Relaxed structures from a DFT study of these cases:
- the reaction Cu* + Cl* + H2(g) → CuH* + HCl(g) at a top Cu atom (originally bonded to 4 Cl) on CuCl2(001)
- the reaction CuH* + Cl* → Cu vacancy + CuHCl(g) at a top Cu atom (originally bonded to 4 Cl) on CuCl2(001)
- the reaction Cu* + 2 Cl* → Cu vacancy + CuCl2(g) at a top Cu atom (originally bonded to 4 Cl) on CuCl2(001)
- the reaction Cu* + 2 Cl* + H2(g) → Cu vacancy + CuHCl(g) + HCl(g) at a top Cu atom (originally bonded to 4 Cl) on CuCl2(001)
- the etch reaction CuCl2(s) + H2(g) → CuHCl(g) + HCl(g) of bulk CuCl2 (C2/m)
- a top Cu atom (originally bonded to 4 Cl) carrying 1 H (the surface has 1 Cl fewer) on CuCl2(001)

They can include metastable forms and reference structures, such as a clean host or a free molecule. Learned potentials proposed many of the starting structures, and made any amorphous part.

A slab (59 Cl, 30 Cu and 1 H atoms, net moment 28 μB), relaxed in r2SCAN+rVV10 with the first 30 atoms held:
90
Lattice="13.0369 0 0 -2.5868 12.7777 0 0 0 27.5" pbc="T T F"
Cl 9.778 0.508 6
Cl 6.129 1.36 6
Cl 2.48 2.212 6.001
Cl 11.868 3.064 6
Cl 8.219 3.916 6
Cl 4.57 4.767 6.001
Cl 0.921 5.619 6
Cl 10.309 6.471 6
Cl 6.66 7.323 6.001
Cl 3.011 8.175 6
Cl -0.638 9.027 6
Cl 8.75 9.879 6
Cl 5.101 10.73 6
Cl 1.452 11.582 6
Cl -2.197 12.434 6.001
Cu 4.473 0.582 7.36
Cu 0.824 1.434 7.36
Cu 10.212 2.286 7.36
Cu 6.563 3.138 7.36
Cu 2.914 3.989 7.36
Cu -0.735 4.841 7.36
Cu 8.653 5.693 7.36
Cu 5.004 6.545 7.36
Cu 1.355 7.397 7.36
Cu 10.743 8.249 7.36
Cu 7.094 9.1 7.36
Cu 3.445 9.952 7.36
Cu -0.204 10.804 7.36
Cu 9.184 11.656 7.36
Cu 5.535 12.508 7.36
Cl 12.21 0.651 8.724
Cl 8.56 1.504 8.722
Cl 4.91 2.359 8.719
Cl 1.26 3.209 8.719
Cl 10.65 4.059 8.722
Cl 7 4.913 8.721
Cl 3.341 5.77 8.713
Cl -0.3 6.618 8.719
Cl 9.091 7.467 8.718
Cl 5.435 8.327 8.714
Cl 1.786 9.176 8.716
Cl -1.859 10.025 8.72
Cl 7.531 10.876 8.719
Cl 3.88 11.729 8.719
Cl 0.231 12.581 8.72
Cl 5.446 6.171 11.553
Cl 1.718 7.119 11.733
Cl 3.786 9.638 11.733
Cl 4.827 0.275 11.77
Cl 1.189 1.151 11.839
Cl 10.611 1.951 11.805
Cl 6.971 2.784 11.761
Cl 3.312 3.668 11.765
Cl -0.322 4.518 11.787
Cl 9.073 5.351 11.76
Cl 11.105 7.955 11.766
Cl 7.481 8.763 11.762
Cl 0.14 10.516 11.767
Cl 9.525 11.347 11.839
Cl 5.925 12.16 11.79
Cu 3.883 5.637 13.01
Cu 5.664 7.814 13.007
Cu 2.047 8.958 13.021
Cu 5.249 2.085 13.086
Cu 7.444 4.542 13.129
Cu 0.095 6.305 13.127
Cu 9.417 7.18 13.083
Cu -1.542 9.747 13.117
Cu 4.255 11.391 13.128
Cu 0.559 12.316 13.118
Cu 12.56 0.356 13.199
Cu 8.948 1.163 13.153
Cu 1.69 2.984 13.169
Cu 11.053 3.74 13.15
Cu 7.826 10.486 13.17
H 4.44 6.992 13.723
Cl 2.276 4.906 14.429
Cl 6.062 9.533 14.429
Cl 7.285 0.38 14.498
Cl 3.622 1.301 14.487
Cl 0.028 2.186 14.527
Cl 9.379 2.958 14.5
Cl 5.74 3.836 14.456
Cl 11.49 5.524 14.497
Cl 7.798 6.353 14.453
Cl 0.508 8.106 14.459
Cl 9.861 8.93 14.485
Cl 2.575 10.629 14.464
Cl -1.07 11.504 14.498
Cl 8.28 12.277 14.528

A slab (59 Cl, 30 Cu and 1 H atoms, net moment 28 μB), relaxed in r2SCAN+rVV10 with the first 30 atoms held:
90
Lattice="13.0369 0 0 -2.5868 12.7777 0 0 0 27.5" pbc="T T F"
Cl 9.778 0.508 6
Cl 6.129 1.36 6
Cl 2.48 2.212 6.001
Cl 11.868 3.064 6
Cl 8.219 3.916 6
Cl 4.57 4.767 6.001
Cl 0.921 5.619 6
Cl 10.309 6.471 6
Cl 6.66 7.323 6.001
Cl 3.011 8.175 6
Cl -0.638 9.027 6
Cl 8.75 9.879 6
Cl 5.101 10.73 6
Cl 1.452 11.582 6
Cl -2.197 12.434 6.001
Cu 4.473 0.582 7.36
Cu 0.824 1.434 7.36
Cu 10.212 2.286 7.36
Cu 6.563 3.138 7.36
Cu 2.914 3.989 7.36
Cu -0.735 4.841 7.36
Cu 8.653 5.693 7.36
Cu 5.004 6.545 7.36
Cu 1.355 7.397 7.36
Cu 10.743 8.249 7.36
Cu 7.094 9.1 7.36
Cu 3.445 9.952 7.36
Cu -0.204 10.804 7.36
Cu 9.184 11.656 7.36
Cu 5.535 12.508 7.36
Cl 12.205 0.651 8.72
Cl 8.557 1.506 8.719
Cl 4.908 2.359 8.717
Cl 1.26 3.21 8.719
Cl 10.647 4.062 8.719
Cl 6.998 4.915 8.719
Cl 3.353 5.768 8.72
Cl -0.3 6.618 8.72
Cl 9.085 7.472 8.723
Cl 5.44 8.327 8.72
Cl 1.791 9.173 8.719
Cl -1.86 10.026 8.719
Cl 7.523 10.876 8.719
Cl 3.88 11.729 8.719
Cl 0.231 12.581 8.717
Cl 4.865 0.259 11.722
Cl 1.177 1.034 11.687
Cl 10.61 1.928 11.729
Cl 6.955 2.841 11.726
Cl 3.374 3.719 11.688
Cl -0.322 4.502 11.72
Cl 1.784 7.076 11.728
Cl 0.166 10.476 11.726
Cl 9.072 5.374 11.756
Cl 5.587 6.465 11.786
Cl 11.138 7.901 11.757
Cl 3.861 9.645 11.772
Cl 9.375 11.098 11.788
Cl 5.916 12.161 11.77
H 7.201 9.016 12.483
Cu 12.547 0.24 13.042
Cu 1.673 2.87 13.006
Cu 3.825 5.516 13.041
Cu 8.989 1.142 13.135
Cu 5.289 2.061 13.065
Cu 11.088 3.689 13.099
Cu 7.394 4.611 13.091
Cu 0.155 6.258 13.1
Cu 2.232 8.821 13.135
Cu -1.482 9.697 13.092
Cu 4.207 11.461 13.091
Cu 0.599 12.264 13.067
Cu 9.602 7.049 13.198
Cu 5.981 8.194 13.207
Cu 7.76 10.368 13.207
Cl 3.62 1.278 14.41
Cl 0.006 2.079 14.365
Cl 5.72 3.846 14.426
Cl 2.118 4.661 14.364
Cl 11.509 5.489 14.449
Cl -1.065 11.489 14.429
Cl 8.339 12.333 14.448
Cl 7.266 0.44 14.461
Cl 9.411 2.95 14.452
Cl 7.868 6.359 14.489
Cl 4.171 7.239 14.45
Cl 0.545 8.048 14.454
Cl 9.938 8.882 14.492
Cl 2.58 10.648 14.46
Cl 6.226 9.811 14.696

A slab (59 Cl, 30 Cu and 1 H atoms, net moment 28 μB), relaxed in r2SCAN+rVV10 with the first 30 atoms held:
90
Lattice="13.0369 0 0 -2.5868 12.7777 0 0 0 27.5" pbc="T T F"
Cl 9.778 0.508 6
Cl 6.129 1.36 6
Cl 2.48 2.212 6.001
Cl 11.868 3.064 6
Cl 8.219 3.916 6
Cl 4.57 4.767 6.001
Cl 0.921 5.619 6
Cl 10.309 6.471 6
Cl 6.66 7.323 6.001
Cl 3.011 8.175 6
Cl -0.638 9.027 6
Cl 8.75 9.879 6
Cl 5.101 10.73 6
Cl 1.452 11.582 6
Cl -2.197 12.434 6.001
Cu 4.473 0.582 7.36
Cu 0.824 1.434 7.36
Cu 10.212 2.286 7.36
Cu 6.563 3.138 7.36
Cu 2.914 3.989 7.36
Cu -0.735 4.841 7.36
Cu 8.653 5.693 7.36
Cu 5.004 6.545 7.36
Cu 1.355 7.397 7.36
Cu 10.743 8.249 7.36
Cu 7.094 9.1 7.36
Cu 3.445 9.952 7.36
Cu -0.204 10.804 7.36
Cu 9.184 11.656 7.36
Cu 5.535 12.508 7.36
Cl 12.208 0.655 8.72
Cl 8.565 1.502 8.714
Cl 4.898 2.363 8.712
Cl 1.257 3.213 8.718
Cl 10.643 4.066 8.722
Cl 7.004 4.906 8.725
Cl 3.344 5.773 8.715
Cl -0.299 6.619 8.722
Cl 9.083 7.471 8.718
Cl 5.437 8.323 8.718
Cl 1.796 9.171 8.726
Cl -1.86 10.023 8.72
Cl 7.524 10.885 8.713
Cl 3.885 11.726 8.724
Cl 0.232 12.577 8.721
Cl 7.016 2.465 11.586
Cl 5.431 6.173 11.612
Cl 7.466 8.999 11.62
Cl 3.282 3.719 11.722
Cl 4.815 0.097 11.755
Cl 1.256 1.151 11.783
Cl 10.607 2.003 11.788
Cl -0.38 4.556 11.796
Cl 1.768 7.06 11.834
Cl 11.018 7.907 11.813
Cl 0.133 10.387 11.825
Cl 9.61 11.422 11.784
Cl 5.955 12.171 11.804
Cl 8.808 5.497 11.913
Cl 3.943 9.516 11.888
Cu 6.818 4.547 12.351
Cu 9.075 7.424 12.948
Cu 12.632 0.426 13.144
Cu 8.943 1.216 13.147
Cu 5.361 1.86 13.064
Cu 1.704 2.933 13.146
Cu 3.847 5.427 13.124
Cu 7.893 10.734 13.098
Cu 11.03 3.759 13.182
Cu 0.081 6.293 13.183
Cu 6.203 7.974 13.186
Cu 2.187 8.838 13.171
Cu -1.568 9.66 13.174
Cu 4.373 11.315 13.232
Cu 0.578 12.183 13.152
H 7.678 7.268 13.614
Cl 5.776 3.773 14.231
Cl 7.277 0.41 14.501
Cl 3.661 1.21 14.452
Cl 0.061 2.174 14.521
Cl 9.378 2.969 14.505
Cl 2.18 4.715 14.5
Cl 11.464 5.524 14.534
Cl 4.625 7.045 14.529
Cl 0.536 8.062 14.538
Cl 9.716 8.905 14.49
Cl 6.33 9.952 14.538
Cl 2.655 10.578 14.545
Cl -1.076 11.417 14.53
Cl 8.402 12.444 14.513

A molecule (1 Cl, 1 Cu and 1 H atoms, net moment 1 μB), relaxed in r2SCAN+rVV10:
3
pbc="F F F"
Cu -0.021 -0.063 0.458
H 1.349 0.435 0.643
Cl -1.328 -0.372 -1.101
